Relaxed surfaces of K2SnZnO4 (I-4)

Miller indices refer to the conventional cell with roughly a = 5.8 Å, c = 8.2 Å. A slab's termination, or an adsorbate's site, needn't be the most stable one. Unless it was free, the lattice is the bulk crystal's, which may come from another functional.

A (100) slab (6 K, 12 O, 3 Sn and 3 Zn atoms), relaxed in RPBE with the first 10 atoms held:
24
Lattice="5.9584 0 0 0 8.3144 0 0 0 24.428" pbc="T T F"
O 5.096 3.089 10.69
O 3.842 7.246 10.759
O 1.524 1.068 11.351
Sn 2.979 0 12.214
Zn 0 2.079 12.214
K 2.979 4.157 12.214
K 0 6.236 12.214
O 4.434 1.068 13.077
O 0.863 3.089 13.738
O 2.117 7.246 13.669
K 3.073 3.107 7.228
O 0.553 2.782 7.798
O 4.374 5.127 8.356
Sn 5.923 4.072 9.155
K 5.945 0.435 9.303
Zn 3.114 5.939 9.524
O 1.31 5.407 9.898
O 4.649 5.407 14.53
Zn 2.844 5.939 14.904
K 0.014 0.435 15.125
Sn 0.035 4.072 15.273
O 1.584 5.127 16.072
O 5.406 2.782 16.63
K 2.885 3.107 17.2

A (100) slab with H added as an adsorbate (1 H, 6 K, 12 O, 3 Sn and 3 Zn atoms, net moment 0.3 μB), relaxed in RPBE with the first 15 atoms held:
25
Lattice="5.9584 0 0 0 8.3144 0 0 0 24.428" pbc="T T F"
K 3.073 3.107 5.978
O 0.553 2.782 6.548
O 4.374 5.127 7.106
Sn 5.923 4.072 7.905
K 5.945 0.435 8.053
Zn 3.114 5.939 8.274
O 1.31 5.407 8.648
O 5.096 3.089 9.44
O 3.842 7.246 9.509
O 1.524 1.068 10.101
Sn 2.979 0 10.964
Zn 0 2.079 10.964
K 2.979 4.157 10.964
K 0 6.236 10.964
O 4.434 1.068 11.827
O 0.697 3.519 12.213
O 2.093 7.165 12.377
O 4.689 5.678 13.484
Zn 2.819 5.976 13.732
H 4.432 2.109 13.753
K 5.924 8.163 13.894
Sn 0.008 4.157 13.961
O 4.779 2.43 14.622
O 1.58 5.112 14.926
K 3.022 3.491 16.286

A (100) slab with H added as an adsorbate (1 H, 6 K, 12 O, 3 Sn and 3 Zn atoms, net moment 1 μB), relaxed in RPBE with the first 15 atoms held:
25
Lattice="5.9584 0 0 0 8.3144 0 0 0 24.428" pbc="T T F"
K 3.073 3.107 5.978
O 0.553 2.782 6.548
O 4.374 5.127 7.106
Sn 5.923 4.072 7.905
K 5.945 0.435 8.053
Zn 3.114 5.939 8.274
O 1.31 5.407 8.648
O 5.096 3.089 9.44
O 3.842 7.246 9.509
O 1.524 1.068 10.101
Sn 2.979 0 10.964
Zn 0 2.079 10.964
K 2.979 4.157 10.964
K 0 6.236 10.964
O 4.434 1.068 11.827
O 0.556 3.622 12.126
O 2.208 7.037 12.316
K 0.007 0.261 13.953
Zn 2.855 6.409 14.032
Sn 0.547 4.042 14.096
O 2.492 4.611 14.468
O 0.242 2.476 15.246
O 3.596 7.762 15.209
K 3.379 2.33 15.578
H 3.702 7.321 16.067

A (100) slab with H added as an adsorbate (1 H, 6 K, 12 O, 3 Sn and 3 Zn atoms, net moment 0.3 μB), relaxed in RPBE with the first 15 atoms held:
25
Lattice="5.9584 0 0 0 8.3144 0 0 0 24.428" pbc="T T F"
K 3.073 3.107 5.978
O 0.553 2.782 6.548
O 4.374 5.127 7.106
Sn 5.923 4.072 7.905
K 5.945 0.435 8.053
Zn 3.114 5.939 8.274
O 1.31 5.407 8.648
O 5.096 3.089 9.44
O 3.842 7.246 9.509
O 1.524 1.068 10.101
Sn 2.979 0 10.964
Zn 0 2.079 10.964
K 2.979 4.157 10.964
K 0 6.236 10.964
O 4.434 1.068 11.827
O 0.839 3.26 12.378
O 2.113 7.241 12.458
O 4.744 5.651 13.308
Zn 2.893 5.945 13.713
K 5.861 8.154 13.876
Sn 0.069 4.156 14.016
K 2.904 2.267 14.235
O 1.794 4.873 14.818
O 5.642 2.261 15.177
H 5.656 2.533 16.112

A (100) slab (6 K, 12 O, 3 Sn and 3 Zn atoms), relaxed in RPBE with the first 15 atoms held:
24
Lattice="5.9584 0 0 0 8.3144 0 0 0 24.428" pbc="T T F"
K 3.073 3.107 5.978
O 0.553 2.782 6.548
O 4.374 5.127 7.106
Sn 5.923 4.072 7.905
K 5.945 0.435 8.053
Zn 3.114 5.939 8.274
O 1.31 5.407 8.648
O 5.096 3.089 9.44
O 3.842 7.246 9.509
O 1.524 1.068 10.101
Sn 2.979 0 10.964
Zn 0 2.079 10.964
K 2.979 4.157 10.964
K 0 6.236 10.964
O 4.434 1.068 11.827
O 0.698 3.513 12.215
O 2.134 7.157 12.387
O 4.796 5.699 13.576
Zn 2.91 5.967 13.702
K 5.833 0.208 13.908
Sn 0.089 4.148 14.003
O 1.721 5.024 14.841
O 5.481 2.713 15.22
K 2.982 3.009 15.912
